Relaxed structures from a DFT study of H in place of N at the 180° domain wall on (11-20) in wurtzite AlN

They can include metastable forms and reference structures, such as a clean host or a free molecule. Learned potentials proposed many of the starting structures, and made any amorphous part.

The defect with the wall at one place (Al120HN119, charge +2), relaxed in r2SCAN+rVV10:
240
Lattice="9.9454 0 0 0 10.7515 0 -0.0003 2.6871 23.3518" pbc="T T T"
N 2.798 2.965 0.818
Al 4.713 2.976 0.819
N 7.771 2.965 0.817
Al 9.686 2.975 0.819
N 0.312 4.738 0.817
Al 2.227 4.728 0.82
N 5.285 4.738 0.816
Al 7.2 4.728 0.819
N 2.798 8.341 0.817
N 7.771 8.341 0.816
Al 4.713 8.351 0.819
Al 9.686 8.351 0.819
N 0.312 10.114 0.816
Al 2.227 10.103 0.819
N 5.285 10.114 0.816
Al 7.2 10.103 0.818
N 2.811 0.272 2.348
Al 4.701 0.27 2.336
N 7.784 0.272 2.348
Al 9.674 0.27 2.337
N 0.325 2.054 2.35
Al 2.215 2.057 2.338
N 5.297 2.055 2.348
Al 7.188 2.056 2.337
N 2.811 5.647 2.35
Al 4.701 5.646 2.337
N 7.784 5.647 2.349
Al 9.674 5.646 2.338
N 0.325 7.43 2.349
Al 2.215 7.432 2.338
N 5.297 7.431 2.348
Al 7.187 7.432 2.337
N 2.808 2.955 3.902
Al 4.705 2.957 3.888
N 7.782 2.955 3.9
Al 9.679 2.956 3.889
N 0.322 4.746 3.901
Al 2.219 4.747 3.892
N 5.295 4.747 3.898
Al 7.191 4.747 3.889
N 2.808 8.331 3.899
Al 4.705 8.331 3.889
N 7.781 8.331 3.898
Al 9.678 8.331 3.89
N 0.322 10.122 3.899
Al 2.219 10.121 3.889
N 5.295 10.123 3.896
Al 7.192 10.121 3.887
Al 2.222 2.057 5.439
N 5.295 2.058 5.45
Al 7.193 2.058 5.434
Al 4.706 5.644 5.436
Al 9.679 5.644 5.438
Al 2.221 7.435 5.439
N 5.295 7.434 5.449
Al 7.192 7.434 5.436
Al 4.706 11.017 5.433
N 7.782 11.02 5.45
Al 9.678 11.015 5.437
N 0.324 2.056 5.455
N 2.809 5.643 5.454
N 7.782 5.642 5.452
N 0.323 7.434 5.453
N 2.809 11.019 5.45
N 2.803 2.954 7.014
Al 4.701 2.959 6.976
N 7.787 2.956 7.01
Al 9.681 2.961 6.973
N 0.322 4.747 7.01
Al 2.22 4.749 6.989
N 5.293 4.746 7.004
Al 7.189 4.749 6.984
N 2.807 8.33 7.006
Al 4.704 8.33 6.984
N 7.782 8.328 7.002
Al 9.678 8.331 6.986
N 0.322 10.124 7.008
Al 2.22 10.12 6.981
N 5.294 10.122 6.999
Al 7.189 10.115 6.977
Al 7.181 2.04 8.515
N 5.301 2.056 8.546
Al 4.698 5.651 8.537
Al 9.679 5.658 8.538
Al 2.216 7.433 8.547
N 5.298 7.428 8.548
Al 7.188 7.434 8.541
N 2.811 11.031 8.546
Al 4.7 11.017 8.53
N 7.781 11.02 8.549
Al 9.667 11.012 8.538
N 0.319 2.053 8.578
Al 2.223 2.057 8.553
N 2.805 5.641 8.562
N 7.792 5.643 8.553
N 0.326 7.435 8.56
Al 4.713 3.005 10.023
Al 9.606 3.031 9.973
N 7.762 2.948 10.124
N 2.821 2.953 10.111
N 0.305 4.723 10.101
Al 2.237 4.728 10.083
N 5.29 4.749 10.082
Al 7.195 4.767 10.071
N 2.792 8.342 10.086
Al 4.707 8.333 10.064
N 7.772 8.341 10.081
Al 9.681 8.348 10.073
N 0.319 10.132 10.091
Al 2.253 10.105 10.051
N 5.269 10.104 10.07
Al 7.191 10.092 10.053
Al 7.179 2.093 11.65
H 0.048 2.042 11.695
Al 2.979 2.044 11.723
N 5.006 2.068 11.691
Al 0.415 5.681 11.719
N 2.322 5.657 11.714
Al 5.384 5.677 11.721
N 7.302 5.657 11.715
Al 2.896 7.426 11.721
N 4.811 7.434 11.717
Al 7.865 7.429 11.721
N 9.783 7.436 11.718
Al 0.464 10.937 11.729
Al 5.35 10.942 11.716
N 7.296 11.024 11.695
N 2.35 11.055 11.717
N 2.349 2.952 13.231
N 9.775 4.736 13.234
Al 2.916 4.782 13.248
Al 7.876 4.759 13.245
N 2.306 8.342 13.247
N 7.289 8.352 13.244
Al 7.874 10.139 13.243
N 9.773 10.147 13.245
Al 5.366 3.011 13.338
N 7.269 2.978 13.254
N 4.793 4.767 13.253
Al 0.42 8.328 13.253
Al 5.397 8.324 13.256
Al 2.909 10.113 13.274
N 4.79 10.115 13.261
Al 0.503 3.041 13.39
Al 2.913 2.045 14.839
N 4.796 2.057 14.815
Al 7.87 2.059 14.801
N 9.777 2.06 14.777
N 2.308 5.644 14.794
N 7.295 5.649 14.791
Al 0.416 5.667 14.824
Al 5.396 5.662 14.823
Al 2.904 7.441 14.814
N 4.8 7.442 14.801
Al 7.872 7.447 14.809
N 9.771 7.447 14.794
Al 0.426 11.015 14.825
N 2.315 11.02 14.802
Al 5.396 11.015 14.821
N 7.291 11.026 14.789
N 2.308 2.959 16.346
N 7.294 2.956 16.34
N 4.803 4.748 16.348
N 9.773 4.749 16.343
N 2.312 8.333 16.35
N 7.286 8.336 16.348
N 9.771 10.128 16.348
Al 0.415 2.964 16.384
Al 5.396 2.961 16.381
Al 2.905 4.753 16.364
Al 7.874 4.753 16.361
Al 0.416 8.335 16.367
Al 5.389 8.335 16.368
Al 2.906 10.12 16.373
N 4.801 10.126 16.352
Al 7.872 10.126 16.363
N 4.799 2.061 17.905
Al 0.416 5.647 17.917
N 2.313 5.644 17.9
Al 5.389 5.647 17.918
N 7.286 5.645 17.899
Al 2.902 7.436 17.916
N 4.799 7.436 17.902
Al 7.874 7.438 17.914
N 9.772 7.436 17.9
Al 0.416 11.018 17.919
N 2.313 11.022 17.903
Al 5.389 11.02 17.919
N 7.286 11.022 17.9
Al 2.902 12.811 17.92
Al 7.873 12.811 17.914
N 9.771 12.809 17.9
Al 0.416 2.958 19.465
N 2.313 2.957 19.454
Al 5.39 2.958 19.467
N 7.287 2.957 19.452
Al 2.903 4.748 19.463
N 4.8 4.748 19.454
Al 7.875 4.748 19.461
N 9.773 4.748 19.452
Al 0.417 8.332 19.463
N 2.313 8.332 19.454
Al 5.389 8.333 19.463
N 7.287 8.332 19.453
Al 2.903 10.122 19.465
N 4.8 10.124 19.455
Al 7.875 10.123 19.462
N 9.772 10.123 19.454
Al 0.421 5.646 21.015
N 2.311 5.648 21.004
Al 5.394 5.647 21.016
N 7.284 5.648 21.003
Al 2.907 7.433 21.016
N 4.797 7.431 21.005
Al 7.88 7.433 21.015
N 9.77 7.431 21.004
Al 0.421 11.021 21.016
N 2.311 11.024 21.005
Al 5.394 11.022 21.017
N 7.284 11.024 21.004
Al 2.907 12.808 21.016
N 4.797 12.807 21.005
Al 7.88 12.808 21.015
N 9.77 12.806 21.004
Al 0.408 2.975 22.534
N 2.323 2.965 22.536
Al 5.381 2.976 22.534
N 7.296 2.965 22.535
Al 2.895 4.727 22.534
N 4.81 4.738 22.536
Al 7.868 4.728 22.533
N 9.783 4.738 22.536
N 2.323 8.34 22.537
N 7.296 8.34 22.536
Al 0.409 8.35 22.534
Al 5.382 8.351 22.534
Al 2.895 10.103 22.535
N 4.81 10.114 22.536
Al 7.868 10.103 22.533
N 9.783 10.113 22.536

The defect with the wall at one place (Al120HN119, charge +2), relaxed in r2SCAN+rVV10:
240
Lattice="9.9454 0 0 0 10.7515 0 -0.0003 2.6871 23.3518" pbc="T T T"
N 2.803 2.965 0.82
Al 4.718 2.976 0.821
N 7.777 2.965 0.819
Al 9.691 2.976 0.821
N 0.317 4.738 0.82
Al 2.232 4.728 0.822
N 5.29 4.739 0.82
Al 7.205 4.728 0.822
N 2.803 8.341 0.82
N 7.777 8.341 0.819
Al 4.718 8.352 0.822
Al 9.691 8.351 0.822
N 0.317 10.114 0.819
Al 2.232 10.104 0.822
N 5.29 10.115 0.819
Al 7.205 10.104 0.821
Al 4.706 0.271 2.339
Al 9.679 0.271 2.339
Al 2.22 2.058 2.34
N 5.303 2.056 2.35
Al 7.193 2.058 2.339
Al 4.706 5.648 2.34
Al 9.679 5.647 2.34
Al 2.22 7.434 2.341
Al 7.193 7.433 2.34
N 2.816 0.273 2.351
N 7.789 0.273 2.35
N 0.33 2.055 2.351
N 2.816 5.649 2.352
N 7.789 5.649 2.352
N 0.33 7.431 2.352
N 5.303 7.432 2.351
N 2.813 2.957 3.903
Al 4.71 2.959 3.888
N 7.787 2.957 3.901
Al 9.684 2.958 3.89
N 0.327 4.748 3.904
Al 2.225 4.749 3.894
N 5.3 4.749 3.901
Al 7.197 4.748 3.893
N 2.814 8.332 3.902
Al 4.71 8.333 3.892
N 7.787 8.332 3.901
Al 9.683 8.333 3.892
N 0.328 10.124 3.901
Al 2.225 10.123 3.893
N 5.3 10.125 3.9
Al 7.197 10.123 3.89
Al 2.227 2.06 5.441
N 5.301 2.061 5.45
Al 7.198 2.06 5.435
Al 4.711 5.647 5.438
Al 9.684 5.648 5.439
Al 2.226 7.438 5.442
Al 7.198 7.436 5.439
Al 4.711 11.021 5.436
Al 9.684 11.019 5.436
N 0.33 2.058 5.455
N 2.814 5.646 5.457
N 7.787 5.645 5.456
N 0.328 7.437 5.456
N 5.301 7.437 5.453
N 2.814 11.022 5.456
N 7.787 11.022 5.453
N 2.807 2.957 7.015
Al 4.705 2.961 6.974
N 7.792 2.959 7.009
Al 9.685 2.964 6.971
N 0.327 4.749 7.012
N 5.298 4.749 7.008
Al 2.227 4.754 6.995
Al 7.196 4.753 6.991
N 2.814 8.337 7.007
Al 4.711 8.335 6.988
N 7.788 8.333 7.005
Al 9.684 8.336 6.988
N 0.329 10.128 7.008
Al 2.228 10.126 6.992
N 5.299 10.127 7.003
Al 7.195 10.12 6.982
Al 7.187 2.045 8.516
N 5.304 2.057 8.541
Al 4.704 5.662 8.532
Al 9.684 5.667 8.531
Al 2.228 7.447 8.546
Al 7.197 7.441 8.542
Al 4.704 11.015 8.534
Al 9.675 11.015 8.53
N 0.323 2.06 8.578
Al 2.23 2.06 8.555
N 2.806 5.649 8.565
N 7.792 5.645 8.561
N 0.33 7.447 8.561
N 5.3 7.442 8.554
N 2.809 11.027 8.566
N 7.786 11.02 8.553
Al 4.734 3.011 10.017
Al 9.597 3.041 9.965
N 2.832 2.978 10.101
N 7.751 2.952 10.124
N 0.325 4.736 10.122
Al 2.224 4.759 10.11
N 5.307 4.768 10.102
Al 7.184 4.782 10.108
Al 4.703 8.324 10.099
N 7.795 8.342 10.109
Al 9.681 8.329 10.102
N 2.812 8.352 10.111
N 0.328 10.147 10.111
Al 2.227 10.139 10.112
N 5.311 10.115 10.095
Al 7.192 10.114 10.081
Al 7.122 2.044 11.632
N 2.799 5.657 11.64
Al 4.717 5.677 11.634
N 7.779 5.657 11.642
Al 9.685 5.681 11.637
N 0.318 7.436 11.637
Al 2.235 7.429 11.634
N 5.29 7.434 11.639
Al 7.205 7.426 11.634
Al 4.75 10.942 11.639
Al 9.636 10.937 11.627
N 7.75 11.055 11.639
H 0.106 2.042 11.661
Al 2.922 2.093 11.706
N 5.095 2.068 11.664
N 2.805 11.024 11.66
N 2.339 2.948 13.232
N 7.279 2.953 13.245
Al 5.388 3.005 13.332
N 4.81 4.749 13.273
Al 7.863 4.728 13.272
N 9.795 4.722 13.255
Al 2.906 4.766 13.284
Al 0.419 8.348 13.282
N 2.329 8.34 13.275
Al 5.393 8.333 13.292
N 7.308 8.342 13.27
Al 2.909 10.092 13.302
N 4.832 10.103 13.285
Al 7.848 10.104 13.304
N 9.781 10.131 13.265
Al 0.494 3.03 13.382
Al 2.92 2.039 14.84
N 4.799 2.055 14.809
Al 7.878 2.057 14.802
N 9.781 2.053 14.777
N 2.309 5.643 14.802
N 7.295 5.64 14.793
Al 0.422 5.658 14.817
Al 5.403 5.651 14.818
Al 2.913 7.434 14.814
N 4.803 7.428 14.807
Al 7.884 7.433 14.809
N 9.774 7.435 14.796
Al 0.434 11.012 14.817
N 2.319 11.02 14.807
Al 5.401 11.017 14.825
N 7.29 11.03 14.809
N 2.313 2.956 16.345
N 7.298 2.953 16.341
N 9.778 4.746 16.345
N 7.293 8.329 16.349
N 9.779 10.124 16.347
Al 0.419 2.961 16.383
Al 5.399 2.958 16.38
Al 2.911 4.749 16.371
N 4.807 4.745 16.351
Al 7.88 4.748 16.366
Al 0.422 8.33 16.369
N 2.318 8.328 16.353
Al 5.396 8.329 16.372
Al 2.911 10.114 16.378
N 4.806 10.122 16.357
Al 7.881 10.119 16.374
Al 0.421 5.644 17.918
N 2.318 5.642 17.903
Al 5.394 5.644 17.919
N 7.292 5.642 17.901
Al 2.908 7.433 17.919
N 4.805 7.433 17.906
Al 7.879 7.434 17.917
N 9.777 7.433 17.902
Al 0.422 11.015 17.919
N 2.318 11.019 17.905
Al 5.394 11.017 17.922
N 7.291 11.019 17.905
Al 2.908 12.809 17.921
N 4.805 12.809 17.905
Al 7.878 12.808 17.916
N 9.776 12.807 17.9
Al 0.421 2.955 19.466
N 2.318 2.954 19.455
Al 5.395 2.956 19.468
N 7.292 2.954 19.453
Al 2.909 4.746 19.466
N 4.806 4.746 19.457
Al 7.881 4.746 19.464
N 9.778 4.746 19.454
Al 0.422 8.33 19.465
N 2.319 8.33 19.457
Al 5.395 8.331 19.467
N 7.292 8.33 19.456
Al 2.908 10.12 19.468
N 4.805 10.122 19.459
Al 7.881 10.12 19.467
N 9.778 10.121 19.456
Al 0.426 5.645 21.017
N 2.316 5.647 21.007
Al 5.399 5.646 21.018
N 7.289 5.646 21.006
Al 2.913 7.432 21.019
N 4.803 7.43 21.008
Al 7.885 7.432 21.018
N 9.775 7.429 21.007
Al 0.426 11.02 21.018
N 2.316 11.023 21.008
Al 5.399 11.021 21.019
N 7.289 11.023 21.007
Al 2.912 12.807 21.018
N 4.802 12.806 21.007
Al 7.885 12.807 21.017
N 9.775 12.805 21.005
Al 0.414 2.974 22.536
N 2.329 2.964 22.538
Al 5.387 2.975 22.536
N 7.302 2.964 22.537
Al 2.9 4.727 22.537
N 4.815 4.738 22.539
Al 7.873 4.727 22.536
N 9.788 4.737 22.538
N 2.329 8.34 22.539
N 7.302 8.34 22.539
Al 0.414 8.35 22.536
Al 5.387 8.351 22.537
Al 2.9 10.102 22.537
N 4.815 10.113 22.54
Al 7.873 10.102 22.537
N 9.788 10.113 22.539

The defect with the wall at one place (Al120HN119, charge +2), relaxed in r2SCAN+rVV10:
240
Lattice="9.9454 0 0 0 10.7515 0 -0.0003 2.6871 23.3518" pbc="T T T"
N 2.804 2.966 0.818
Al 4.719 2.977 0.82
N 7.777 2.966 0.819
Al 9.692 2.977 0.82
N 0.318 4.739 0.819
Al 2.233 4.728 0.821
N 5.291 4.739 0.819
Al 7.206 4.728 0.821
N 2.804 8.341 0.819
N 7.777 8.341 0.819
Al 4.719 8.352 0.822
Al 9.692 8.352 0.821
N 0.318 10.114 0.819
Al 2.233 10.104 0.821
N 5.291 10.115 0.819
Al 7.205 10.104 0.821
Al 4.706 0.272 2.338
Al 9.678 0.271 2.338
N 0.33 2.056 2.349
Al 2.22 2.058 2.337
N 5.302 2.056 2.35
Al 7.192 2.058 2.338
Al 4.706 5.648 2.338
Al 9.678 5.648 2.338
Al 2.22 7.434 2.339
Al 7.192 7.434 2.339
N 2.816 0.274 2.351
N 7.789 0.274 2.351
N 2.816 5.649 2.351
N 7.789 5.649 2.351
N 0.33 7.432 2.351
N 5.302 7.432 2.351
N 2.812 2.958 3.899
Al 4.709 2.959 3.888
N 7.785 2.958 3.901
Al 9.681 2.959 3.886
N 0.325 4.748 3.901
Al 2.223 4.749 3.891
N 5.298 4.749 3.901
Al 7.194 4.749 3.891
N 2.812 8.333 3.9
Al 4.709 8.334 3.891
N 7.785 8.333 3.901
Al 9.681 8.333 3.89
N 0.326 10.124 3.9
Al 2.223 10.123 3.89
N 5.298 10.125 3.9
Al 7.194 10.123 3.89
N 0.327 2.058 5.45
Al 2.225 2.06 5.433
Al 7.193 2.06 5.434
Al 4.708 5.648 5.437
Al 9.68 5.649 5.435
Al 2.223 7.438 5.438
Al 7.194 7.437 5.438
Al 4.708 11.021 5.436
Al 9.68 11.019 5.434
N 5.297 2.062 5.451
N 2.81 5.646 5.453
N 7.784 5.645 5.454
N 0.325 7.437 5.454
N 5.298 7.437 5.453
N 2.811 11.022 5.453
N 7.783 11.023 5.453
N 2.804 2.958 7.005
Al 4.702 2.962 6.978
N 7.785 2.958 7.008
Al 9.677 2.964 6.96
N 0.322 4.749 7.008
N 5.294 4.75 7.006
Al 2.222 4.753 6.988
Al 7.19 4.753 6.989
N 2.81 8.336 7.004
Al 4.707 8.334 6.987
N 7.783 8.334 7.005
Al 9.679 8.338 6.984
N 0.323 10.13 7.007
Al 2.222 10.123 6.985
N 5.294 10.127 7.004
Al 7.189 10.121 6.982
Al 7.175 2.049 8.522
Al 2.225 2.056 8.531
N 5.29 2.061 8.548
Al 4.702 5.655 8.535
Al 9.677 5.672 8.525
Al 2.226 7.443 8.541
Al 7.19 7.443 8.542
Al 4.701 11.016 8.537
Al 9.666 11.016 8.532
N 0.321 2.059 8.564
N 2.804 5.647 8.557
N 7.785 5.646 8.559
N 0.327 7.448 8.555
N 5.294 7.44 8.555
N 2.803 11.024 8.559
N 7.777 11.023 8.554
Al 9.591 3.064 9.926
N 2.805 2.968 10.093
Al 4.733 2.986 10.057
N 7.759 2.954 10.118
N 0.32 4.753 10.115
Al 2.225 4.769 10.1
N 5.291 4.762 10.106
Al 7.176 4.781 10.101
N 2.804 8.336 10.109
Al 4.703 8.325 10.097
N 7.784 8.339 10.109
Al 9.676 8.321 10.093
N 0.32 10.146 10.111
Al 2.224 10.119 10.088
N 5.292 10.123 10.102
Al 7.179 10.117 10.078
H 0.205 2.058 11.687
Al 2.646 2.062 11.66
N 5.223 2.061 11.661
Al 7.146 2.064 11.665
N 2.811 5.648 11.657
Al 4.702 5.657 11.663
N 7.783 5.654 11.657
Al 9.666 5.668 11.661
N 0.328 7.442 11.656
Al 2.221 7.441 11.663
N 5.297 7.438 11.658
Al 7.187 7.446 11.664
Al 9.603 10.861 11.665
N 2.813 11.007 11.659
Al 4.732 10.972 11.662
N 7.768 11.041 11.66
N 2.789 2.967 13.214
Al 4.744 2.999 13.241
N 7.774 2.963 13.179
N 0.327 4.747 13.172
Al 2.244 4.748 13.192
N 5.287 4.75 13.192
Al 7.192 4.753 13.187
N 2.797 8.34 13.193
Al 4.714 8.341 13.196
N 7.787 8.345 13.187
Al 9.698 8.339 13.201
N 0.32 10.132 13.192
Al 2.242 10.1 13.209
N 5.287 10.11 13.197
Al 7.191 10.092 13.212
Al 9.635 3.067 13.322
N 9.786 2.049 14.824
N 4.826 2.051 14.831
N 2.337 5.649 14.82
Al 5.395 5.671 14.849
N 7.313 5.65 14.818
Al 2.908 7.418 14.844
N 4.821 7.429 14.824
Al 7.878 7.418 14.841
N 9.798 7.43 14.823
N 2.333 11.026 14.827
N 7.302 11.018 14.825
Al 2.912 2.03 14.867
Al 7.851 2.021 14.857
Al 0.432 5.676 14.853
Al 0.424 11.037 14.855
Al 5.386 11.031 14.85
N 9.782 4.741 16.347
Al 0.437 2.962 16.383
N 2.322 2.959 16.359
Al 5.405 2.962 16.379
N 7.295 2.959 16.355
Al 2.921 4.747 16.367
N 4.81 4.743 16.355
Al 7.889 4.747 16.364
Al 0.433 8.334 16.369
N 2.321 8.333 16.357
Al 5.404 8.332 16.366
N 7.295 8.333 16.354
Al 2.918 10.114 16.373
N 4.806 10.118 16.359
Al 7.889 10.114 16.371
N 9.779 10.12 16.355
Al 0.427 5.645 17.922
N 2.324 5.642 17.903
Al 5.4 5.645 17.923
N 7.298 5.642 17.903
Al 2.914 7.433 17.922
N 4.811 7.434 17.905
Al 7.885 7.433 17.921
N 9.782 7.434 17.904
Al 0.427 11.017 17.925
N 2.323 11.019 17.906
Al 5.4 11.018 17.924
N 7.297 11.018 17.905
Al 2.915 12.808 17.928
N 4.811 12.81 17.908
Al 7.885 12.808 17.925
N 9.782 12.809 17.904
Al 0.426 2.956 19.469
N 2.323 2.955 19.46
Al 5.399 2.956 19.469
N 7.296 2.955 19.458
Al 2.913 4.747 19.466
N 4.81 4.747 19.458
Al 7.885 4.746 19.465
N 9.782 4.746 19.456
Al 0.426 8.33 19.466
N 2.323 8.33 19.458
Al 5.399 8.331 19.466
N 7.296 8.33 19.457
Al 2.913 10.121 19.468
N 4.809 10.122 19.46
Al 7.885 10.121 19.467
N 9.782 10.121 19.459
Al 0.43 5.646 21.018
N 2.319 5.647 21.007
Al 5.402 5.646 21.019
N 7.292 5.647 21.007
Al 2.916 7.432 21.019
N 4.806 7.43 21.008
Al 7.888 7.432 21.018
N 9.778 7.43 21.008
Al 0.43 11.021 21.02
N 2.319 11.023 21.008
Al 5.402 11.021 21.02
N 7.292 11.023 21.008
Al 2.916 12.807 21.021
N 4.806 12.806 21.009
Al 7.888 12.807 21.02
N 9.778 12.805 21.008
Al 0.416 2.975 22.537
N 2.331 2.965 22.54
Al 5.389 2.976 22.537
N 7.304 2.964 22.54
Al 2.903 4.727 22.536
N 4.817 4.738 22.539
Al 7.875 4.727 22.536
N 9.79 4.738 22.538
N 2.331 8.34 22.539
N 7.304 8.34 22.539
Al 0.416 8.351 22.536
Al 5.389 8.351 22.536
Al 2.903 10.102 22.537
N 4.817 10.114 22.54
Al 7.875 10.102 22.537
N 9.79 10.113 22.54

The defect with the wall at one place (Al120HN119, charge +2), relaxed in r2SCAN+rVV10:
240
Lattice="9.9454 0 0 0 10.7515 0 -0.0003 2.6871 23.3518" pbc="T T T"
N 2.805 2.965 0.818
Al 4.72 2.977 0.82
N 7.779 2.965 0.819
Al 9.693 2.976 0.82
N 0.319 4.739 0.819
Al 2.234 4.728 0.821
N 5.292 4.739 0.819
Al 7.207 4.728 0.821
N 2.805 8.341 0.819
N 7.778 8.341 0.819
Al 4.72 8.352 0.821
Al 9.693 8.352 0.821
N 0.319 10.115 0.819
Al 2.234 10.103 0.821
N 5.292 10.115 0.819
Al 7.207 10.103 0.821
Al 4.706 0.271 2.338
Al 9.679 0.27 2.338
Al 2.22 2.057 2.338
N 5.303 2.056 2.349
Al 7.193 2.057 2.338
Al 4.706 5.647 2.339
Al 9.679 5.647 2.339
Al 2.22 7.433 2.339
Al 7.193 7.433 2.339
N 2.816 0.273 2.351
N 7.789 0.273 2.35
N 0.33 2.055 2.35
N 2.816 5.648 2.351
N 7.789 5.648 2.351
N 0.33 7.431 2.351
N 5.303 7.432 2.35
N 2.812 2.957 3.9
Al 4.709 2.958 3.888
N 7.785 2.956 3.901
Al 9.681 2.958 3.888
N 0.325 4.747 3.902
Al 2.223 4.748 3.892
N 5.298 4.748 3.901
Al 7.195 4.748 3.892
N 2.812 8.332 3.901
Al 4.709 8.333 3.891
N 7.785 8.332 3.901
Al 9.681 8.332 3.891
N 0.326 10.123 3.901
Al 2.223 10.122 3.891
N 5.298 10.124 3.899
Al 7.195 10.122 3.89
Al 2.223 2.058 5.435
N 5.297 2.06 5.45
Al 7.193 2.059 5.435
Al 4.707 5.646 5.437
Al 9.68 5.647 5.437
Al 2.222 7.436 5.439
Al 7.194 7.436 5.439
Al 4.707 11.02 5.435
Al 9.679 11.017 5.436
N 0.325 2.057 5.453
N 2.81 5.644 5.454
N 7.783 5.644 5.455
N 0.325 7.436 5.454
N 5.297 7.436 5.452
N 2.81 11.021 5.453
N 7.783 11.021 5.453
N 2.802 2.956 7.007
Al 4.7 2.96 6.975
N 7.785 2.957 7.009
Al 9.677 2.962 6.968
N 0.321 4.747 7.01
N 5.292 4.748 7.006
Al 2.22 4.751 6.989
Al 7.189 4.751 6.99
N 2.808 8.334 7.005
Al 4.705 8.333 6.987
N 7.782 8.332 7.005
Al 9.678 8.334 6.986
N 0.322 10.127 7.008
Al 2.221 10.122 6.986
N 5.293 10.125 7.003
Al 7.188 10.119 6.982
Al 7.177 2.047 8.521
Al 2.22 2.055 8.535
N 5.293 2.058 8.543
Al 4.699 5.656 8.534
Al 9.676 5.663 8.53
Al 2.222 7.441 8.542
Al 7.189 7.44 8.541
Al 4.699 11.015 8.535
Al 9.665 11.014 8.532
N 0.317 2.057 8.571
N 2.8 5.645 8.56
N 7.783 5.644 8.56
N 0.323 7.442 8.557
N 5.293 7.439 8.554
N 2.801 11.023 8.559
N 7.776 11.02 8.554
Al 4.736 2.994 10.04
Al 9.595 3.039 9.962
N 2.813 2.97 10.089
N 7.749 2.952 10.122
N 0.315 4.741 10.121
Al 2.22 4.764 10.104
N 5.291 4.766 10.106
Al 7.177 4.781 10.104
N 2.8 8.336 10.108
Al 4.698 8.321 10.096
N 7.782 8.337 10.109
Al 9.675 8.318 10.096
N 0.316 10.142 10.112
Al 2.22 10.122 10.091
N 5.293 10.117 10.097
Al 7.178 10.115 10.078
H 0.135 2.048 11.645
Al 2.76 2.063 11.66
N 5.18 2.065 11.662
Al 7.13 2.064 11.66
N 2.799 5.643 11.661
Al 4.698 5.657 11.659
N 7.775 5.65 11.661
Al 9.663 5.661 11.659
N 0.318 7.442 11.66
Al 2.219 7.442 11.659
N 5.288 7.443 11.66
Al 7.184 7.448 11.658
Al 9.598 10.873 11.657
N 2.815 10.998 11.661
Al 4.738 10.95 11.659
N 7.75 11.037 11.661
N 2.821 2.974 13.233
N 7.754 2.956 13.202
N 0.322 4.743 13.202
Al 2.22 4.763 13.221
N 5.297 4.764 13.215
Al 7.175 4.781 13.221
N 2.807 8.339 13.21
Al 4.698 8.324 13.227
N 7.788 8.34 13.209
Al 9.674 8.322 13.226
N 0.323 10.14 13.202
Al 2.22 10.118 13.232
N 5.3 10.114 13.221
Al 7.179 10.111 13.246
Al 4.734 2.998 13.286
Al 9.585 3.058 13.391
N 0.322 2.047 14.728
N 2.797 5.652 14.743
N 7.786 5.654 14.739
N 0.324 7.44 14.741
N 5.291 7.432 14.745
N 2.799 11.027 14.741
N 7.778 11.028 14.744
Al 2.24 2.034 14.759
N 5.288 2.048 14.758
Al 7.186 2.023 14.772
Al 4.713 5.678 14.76
Al 9.694 5.69 14.765
Al 2.239 7.422 14.753
Al 7.204 7.421 14.751
Al 4.713 11.033 14.758
Al 9.684 11.034 14.758
Al 0.431 2.982 16.412
N 2.335 2.96 16.371
Al 5.395 2.983 16.41
N 7.313 2.965 16.372
Al 2.905 4.729 16.395
N 4.821 4.742 16.373
Al 7.878 4.731 16.395
N 9.798 4.739 16.366
N 2.338 8.34 16.376
N 7.31 8.34 16.374
Al 0.426 8.355 16.398
Al 5.393 8.354 16.396
Al 2.907 10.101 16.399
N 4.821 10.118 16.376
Al 7.88 10.1 16.401
N 9.798 10.119 16.372
Al 0.434 5.649 17.917
N 2.323 5.647 17.906
Al 5.405 5.649 17.916
N 7.296 5.648 17.905
Al 2.92 7.433 17.916
N 4.81 7.432 17.907
Al 7.892 7.434 17.915
N 9.782 7.431 17.904
Al 0.435 11.021 17.918
N 2.324 11.024 17.907
Al 5.406 11.022 17.918
N 7.296 11.025 17.907
Al 2.922 12.807 17.919
N 4.811 12.808 17.91
Al 7.893 12.809 17.918
N 9.783 12.806 17.905
Al 0.43 2.958 19.47
N 2.326 2.955 19.456
Al 5.403 2.958 19.471
N 7.3 2.956 19.456
Al 2.917 4.747 19.468
N 4.814 4.749 19.456
Al 7.888 4.747 19.467
N 9.785 4.748 19.454
Al 0.43 8.332 19.468
N 2.326 8.33 19.456
Al 5.403 8.333 19.468
N 7.3 8.331 19.456
Al 2.917 10.121 19.469
N 4.813 10.124 19.457
Al 7.888 10.122 19.469
N 9.785 10.124 19.456
Al 0.432 5.646 21.017
N 2.321 5.648 21.007
Al 5.404 5.647 21.018
N 7.295 5.648 21.006
Al 2.918 7.433 21.018
N 4.808 7.431 21.007
Al 7.891 7.433 21.018
N 9.781 7.431 21.007
Al 0.432 11.021 21.018
N 2.322 11.024 21.007
Al 5.404 11.022 21.019
N 7.295 11.024 21.008
Al 2.918 12.808 21.019
N 4.808 12.807 21.008
Al 7.891 12.808 21.019
N 9.781 12.806 21.007
Al 0.418 2.976 22.537
N 2.333 2.964 22.539
Al 5.391 2.976 22.537
N 7.306 2.965 22.539
Al 2.904 4.727 22.536
N 4.819 4.739 22.538
Al 7.877 4.727 22.536
N 9.792 4.738 22.538
N 2.333 8.34 22.539
N 7.306 8.34 22.539
Al 0.418 8.351 22.537
Al 5.391 8.352 22.537
Al 2.904 10.102 22.537
N 4.819 10.114 22.539
Al 7.877 10.103 22.537
N 9.792 10.114 22.539
